Relaxed point defects in Cu2AlGaTe4 (I-4)

Each is one defect in a periodic cell, named by the atoms that it adds and removes. Nearby atoms may have rearranged, and its site needn't be the most stable one. Unless it was free, the lattice is the bulk crystal's, which may come from another functional.

One Te vacancy (Al8Cu16Ga8Te31), relaxed in r2SCAN+rVV10:
63
Lattice="-12.0165 0 0 0 -12.0165 0 18.0247 18.0247 11.9539" pbc="T T T"
Al -3.033 -9.012 0.022
Cu -6.026 -6.034 0.003
Al -8.971 -2.992 0.033
Al -9.04 -9.414 0.388
Te -7.462 -7.563 1.496
Te -1.456 -7.461 1.455
Te -4.607 -4.504 1.499
Te 1.455 -4.502 1.494
Te -1.456 -1.565 1.542
Te -7.479 -1.445 1.509
Te -4.589 1.497 1.492
Ga 2.908 0.554 2.43
Ga -2.997 -5.961 3.015
Ga 3.026 -6.013 2.972
Cu -6.036 -2.974 2.996
Ga -3.038 -0.009 2.977
Cu -5.97 3.042 3.023
Cu 0.107 -2.962 3.052
Cu -0.33 3.302 3.291
Te 1.631 -1.313 4.264
Te 4.502 1.578 4.424
Te -1.453 -4.408 4.492
Te 4.491 -4.433 4.489
Te -4.511 -1.572 4.496
Te -1.53 1.507 4.521
Te 1.539 4.436 4.506
Te -4.464 4.458 4.518
Cu 2.969 -2.876 5.872
Al 0.07 -0.052 5.935
Al 5.971 0.015 5.936
Cu 3.049 2.973 5.983
Cu 9.002 2.968 6.032
Al 0.013 6.012 5.988
Al 6.017 6.023 5.974
Cu -2.988 9.015 5.984
Te 1.572 7.58 7.422
Te 7.571 1.429 7.514
Te 1.579 1.485 7.46
Te 4.46 4.51 7.464
Te 10.472 4.496 7.478
Te 7.588 7.511 7.473
Te 4.462 10.514 7.471
Te 10.471 10.519 7.468
Cu 3.001 6.044 8.912
Ga 6.012 2.99 8.961
Ga 12.032 2.974 8.97
Cu 9.042 6.019 8.961
Ga 6.066 9.043 8.991
Ga 11.989 9.004 8.995
Cu 3.015 12.009 8.966
Cu 8.99 11.91 9.055
Te 13.57 4.547 10.428
Te 4.48 7.496 10.442
Te 7.549 4.561 10.454
Te 10.523 7.402 10.513
Te 13.516 10.576 10.466
Te 4.544 13.415 10.471
Te 10.5 13.441 10.472
Te 7.623 10.358 10.66
Cu 5.68 5.699 11.669
Cu 6.104 11.979 11.918
Al 15.025 14.977 11.943
Cu 12.057 17.956 11.937
